Relaxed structures: Fm-3m Rh2P(111) on C2/c GdNbO4(22-1)

4 cells of Rh2P(111) on 1 of GdNbO4(22-1), with [1-21] along [1-10]; the film is strained by −1.0% and −3.5% in the plane and +3.2% along its normal. The learned potential PET-MAD placed the film on the substrate, for up to three pairs of terminations. DFT then relaxed up to 6 Å on each side of the interface, with the rest of the substrate held and the rest of the film rigid, and the same atoms of each slab alone.

The interface (14 Gd, 14 Nb, 56 O, 16 P and 32 Rh atoms), relaxed in r2SCAN+rVV10:
132
Lattice="6.5494 0 0 -0.1828 7.6376 0 0 0 48" pbc="T T F"
O 4.009 3.936 7.146
O 0.141 4.342 8.237
O 2.437 6.435 8.172
O 0.043 0.102 8.389
Nb 4.346 4.041 8.83
Nb 0.757 6.059 8.792
Gd 4.332 0.118 9.006
Gd 0.855 2.279 9.022
O 5.142 2.295 9.284
O 2.621 3.638 9.569
O 4.9 5.814 9.556
O 2.355 0.738 10.075
O 0.919 5.771 10.629
O 0.547 2.625 11.138
O 4.823 0.483 11.183
O 4.577 3.975 11.505
Nb 5.354 2.271 11.735
Gd 2.235 4.182 11.791
Nb 2.492 0.352 11.915
Gd 5.526 6.049 11.871
O 3.127 6.286 12.258
O 0.774 0.06 12.534
O 3.079 2.086 12.494
O 0.312 4.548 13.081
O 5.591 1.981 13.529
O 2.814 4.435 14.127
O 5.119 6.495 14.096
O 2.768 0.254 14.353
Nb 3.39 6.18 14.684
Gd 0.387 0.455 14.771
Gd 3.689 2.366 14.818
Nb 0.503 4.279 14.905
O 1.308 2.567 15.236
O 5.324 3.963 15.493
O 1.079 6.023 15.462
O 5.034 0.84 16.06
O 3.581 5.91 16.508
O 0.987 0.727 17.106
O 3.292 2.788 17.075
O 0.758 4.184 17.332
Nb 1.563 2.472 17.663
Gd 4.927 4.385 17.75
Gd 1.679 6.296 17.796
Nb 5.226 0.571 17.883
O 5.847 6.497 18.214
O 5.802 2.316 18.44
O 3.497 0.255 18.472
O 3.024 4.77 19.038
O 1.754 2.202 19.486
O 5.526 4.657 20.084
O 1.282 6.717 20.053
O 5.481 0.476 20.311
Nb 6.102 6.402 20.642
Gd 3.1 0.677 20.728
Gd 6.401 2.588 20.775
Nb 3.216 4.5 20.862
O 4.02 2.789 21.193
O 3.792 6.245 21.419
O 1.487 4.185 21.45
O 1.197 1.062 22.017
O 6.294 6.132 22.465
O 3.698 0.977 23.087
O 6.004 2.971 23.056
O 3.478 4.391 23.298
Nb 4.285 2.694 23.695
Gd 1.092 4.602 23.701
Gd 4.392 6.524 23.737
Nb 1.383 0.815 23.845
O 1.992 6.725 24.141
O 6.203 0.488 24.438
O 1.976 2.555 24.411
O 5.691 4.924 24.938
O 4.43 2.379 25.545
O 4.009 7.033 25.932
O 1.682 4.835 26.027
O 1.601 0.747 26.221
Nb 2.253 6.651 26.511
Gd 5.858 0.811 26.705
Gd 2.475 2.873 26.761
Nb 5.864 4.652 26.766
O 0.152 2.966 27.202
O -0.04 6.369 27.3
O 4.149 4.413 27.383
O 2.633 6.811 28.223
Rh 3.595 0.727 29.523
Rh 0.25 2.502 29.497
Rh 3.455 4.431 29.52
Rh 0.085 6.447 29.544
P 1.269 4.479 30.318
P 1.382 0.669 30.411
P 4.61 2.577 30.376
P 4.522 6.384 30.436
Rh 5.74 0.683 31.231
Rh 2.406 2.594 31.198
Rh 5.671 4.465 31.178
Rh 2.315 6.369 31.192
Rh 1.399 0.637 32.825
Rh 4.608 2.558 32.825
Rh 1.288 4.452 32.832
Rh 4.521 6.356 32.822
P 5.756 0.635 33.649
P 2.432 2.548 33.647
P 5.663 4.45 33.656
P 2.339 6.358 33.651
Rh 3.574 0.629 34.478
Rh 0.248 2.534 34.48
Rh 3.474 4.452 34.48
Rh 0.154 6.361 34.475
Rh 5.761 0.598 36.1
Rh 2.44 2.508 36.1
Rh 5.67 4.417 36.1
Rh 2.349 6.327 36.1
P 3.579 0.594 36.918
P 0.259 2.503 36.918
P 3.488 4.412 36.918
P 0.168 6.322 36.918
Rh 1.396 0.594 37.742
Rh 4.625 2.503 37.742
Rh 1.305 4.413 37.742
Rh 4.534 6.322 37.742
Rh 3.591 0.565 39.337
Rh 0.271 2.474 39.337
Rh 3.5 4.384 39.337
Rh 0.179 6.293 39.337
P 1.41 0.561 40.176
P 4.639 2.47 40.176
P 1.319 4.38 40.176
P 4.548 6.289 40.176
Rh 5.777 0.558 40.957
Rh 2.457 2.468 40.957
Rh 5.686 4.377 40.957
Rh 2.365 6.286 40.957

The slab of C2/c GdNbO4(22-1) alone (14 Gd, 14 Nb and 56 O atoms), relaxed in r2SCAN+rVV10:
84
Lattice="6.5494 0 0 -0.1828 7.6376 0 0 0 34.56" pbc="T T F"
O 4.009 3.936 6.656
O 0.141 4.342 7.747
O 2.437 6.435 7.682
O 0.043 0.102 7.899
Nb 4.346 4.041 8.34
Nb 0.757 6.059 8.302
Gd 4.332 0.118 8.516
Gd 0.855 2.279 8.532
O 5.142 2.295 8.793
O 2.621 3.638 9.079
O 4.9 5.814 9.066
O 2.355 0.738 9.585
O 0.919 5.771 10.139
O 0.547 2.625 10.648
O 4.823 0.483 10.693
O 4.577 3.975 11.015
Nb 5.354 2.271 11.245
Gd 2.235 4.182 11.301
Nb 2.492 0.352 11.425
Gd 5.526 6.049 11.381
O 3.127 6.286 11.768
O 0.774 0.06 12.043
O 3.079 2.086 12.004
O 0.312 4.548 12.591
O 5.591 1.981 13.039
O 2.814 4.435 13.637
O 5.119 6.495 13.606
O 2.768 0.254 13.863
Nb 3.39 6.18 14.194
Gd 0.387 0.455 14.281
Gd 3.689 2.366 14.328
Nb 0.503 4.279 14.415
O 1.308 2.567 14.745
O 5.324 3.963 15.003
O 1.079 6.023 14.972
O 5.034 0.84 15.57
O 3.581 5.91 16.018
O 0.987 0.727 16.616
O 3.292 2.788 16.584
O 0.758 4.184 16.842
Nb 1.563 2.472 17.173
Gd 4.927 4.385 17.26
Gd 1.679 6.296 17.306
Nb 5.226 0.571 17.393
O 5.847 6.497 17.724
O 3.497 0.255 17.982
O 5.802 2.316 17.95
O 3.024 4.77 18.548
O 1.754 2.202 18.996
O 5.526 4.657 19.594
O 1.282 6.717 19.563
O 5.481 0.476 19.821
Gd 3.1 0.677 20.238
Nb 6.102 6.402 20.152
Gd 6.401 2.588 20.285
Nb 3.216 4.5 20.372
O 4.02 2.789 20.703
O 3.792 6.245 20.929
O 1.487 4.185 20.96
O 1.197 1.062 21.527
O 6.294 6.132 21.975
O 3.704 0.975 22.592
O 6.022 2.963 22.556
O 3.478 4.387 22.8
Nb 4.302 2.7 23.175
Gd 1.083 4.626 23.211
Nb 1.436 0.786 23.332
Gd 4.37 6.505 23.29
O 2.022 6.721 23.564
O 6.247 0.439 23.95
O 1.985 2.554 23.916
O 5.666 4.893 24.456
O 4.452 2.336 25.016
O 1.717 4.864 25.52
O 3.976 7.04 25.535
O 1.652 0.738 25.8
Gd 5.929 0.774 26.102
Gd 2.468 2.92 26.133
Nb 5.844 4.625 26.296
Nb 2.249 6.631 26.269
O 0.189 2.962 26.718
O -0.058 6.328 26.837
O 4.174 4.281 26.943
O 2.585 6.732 27.953

The strained slab of Fm-3m Rh2P(111) alone (16 P and 32 Rh atoms), relaxed in r2SCAN+rVV10:
48
Lattice="6.5494 0 0 -0.1828 7.6376 0 0 0 25.6" pbc="T T F"
Rh 3.57 0.713 7.119
Rh 0.25 2.622 7.119
Rh 3.479 4.532 7.119
Rh 0.158 6.441 7.119
P 1.384 0.71 7.891
P 4.614 2.619 7.891
P 1.293 4.528 7.891
P 4.522 6.438 7.891
Rh 5.75 0.708 8.724
Rh 2.43 2.617 8.724
Rh 5.659 4.527 8.724
Rh 2.338 6.436 8.724
Rh 1.396 0.68 10.338
Rh 4.625 2.59 10.338
Rh 1.305 4.499 10.338
Rh 4.534 6.408 10.338
P 5.765 0.678 11.158
P 2.445 2.587 11.158
P 5.673 4.497 11.158
P 2.353 6.406 11.158
Rh 3.579 0.674 11.988
Rh 0.259 2.583 11.988
Rh 3.488 4.493 11.988
Rh 0.168 6.402 11.988
Rh 5.775 0.645 13.605
Rh 2.455 2.554 13.605
Rh 5.684 4.464 13.605
Rh 2.364 6.373 13.605
P 3.594 0.64 14.423
P 0.274 2.55 14.423
P 3.503 4.459 14.423
P 0.182 6.368 14.423
Rh 1.411 0.64 15.247
Rh 4.64 2.55 15.247
Rh 1.319 4.459 15.247
Rh 4.548 6.369 15.247
Rh 3.606 0.612 16.843
Rh 0.285 2.521 16.843
Rh 3.514 4.43 16.843
Rh 0.194 6.34 16.843
P 1.425 0.608 17.681
P 4.654 2.517 17.681
P 1.333 4.427 17.681
P 4.562 6.336 17.681
Rh 5.792 0.605 18.463
Rh 2.471 2.514 18.463
Rh 5.7 4.424 18.463
Rh 2.38 6.333 18.463
